Relaxed structures from a DFT study of gaseous Fe(CO)4(NH3); name: amminetetracarbonyliron

They can include metastable forms and fragments. An ion may have rearranged or come apart. Learned potentials proposed many of the starting structures.

The neutral form of Fe(CO)4(NH3) (4 C, 1 Fe, 3 H, 1 N and 4 O atoms, singlet), relaxed in ωB97X-D3(BJ):
13
pbc="F F F"
Fe -0.187 -0.114 -0.313
C -0.045 1.562 -0.977
O 0.048 2.627 -1.396
C 1.121 -1.323 -0.624
O 1.953 -2.09 -0.815
C -1.598 -0.564 0.724
O -2.492 -0.851 1.384
C -1.063 -0.642 -1.773
O -1.626 -0.981 -2.708
N 0.836 0.511 1.397
H 1.76 0.862 1.168
H 0.337 1.254 1.875
H 0.955 -0.25 2.057

The cation of Fe(CO)4(NH3) (4 C, 1 Fe, 3 H, 1 N and 4 O atoms, charge +1, doublet), relaxed in ωB97X-D3(BJ):
13
pbc="F F F"
Fe -0.021 -0.056 -0.371
C -0.586 1.721 -0.699
O -0.942 2.773 -0.889
C 0.837 -1.738 -0.257
O 1.33 -2.75 -0.182
C -1.611 -0.586 0.596
O -2.535 -0.892 1.165
C -0.615 -0.518 -2.065
O -0.983 -0.802 -3.094
N 1.113 0.614 1.227
H 2.022 0.95 0.911
H 0.688 1.387 1.736
H 1.304 -0.103 1.923

The anion of Fe(CO)4(NH3) (4 C, 1 Fe, 3 H, 1 N and 4 O atoms, charge -1, doublet), relaxed in ωB97X-D3(BJ):
13
pbc="F F F"
Fe -0.428 -0.387 -1.124
C -0.223 1.375 -0.946
O -0.032 2.512 -0.791
C 1.024 -0.907 -0.252
O 1.973 -1.234 0.333
C -1.662 -1.225 -0.142
O -2.427 -1.797 0.52
C -0.065 -1.097 -2.722
O 0.218 -1.577 -3.741
N 0.291 1.133 2.497
H -0.342 0.652 1.861
H 0.539 1.988 2.008
H 1.133 0.564 2.498
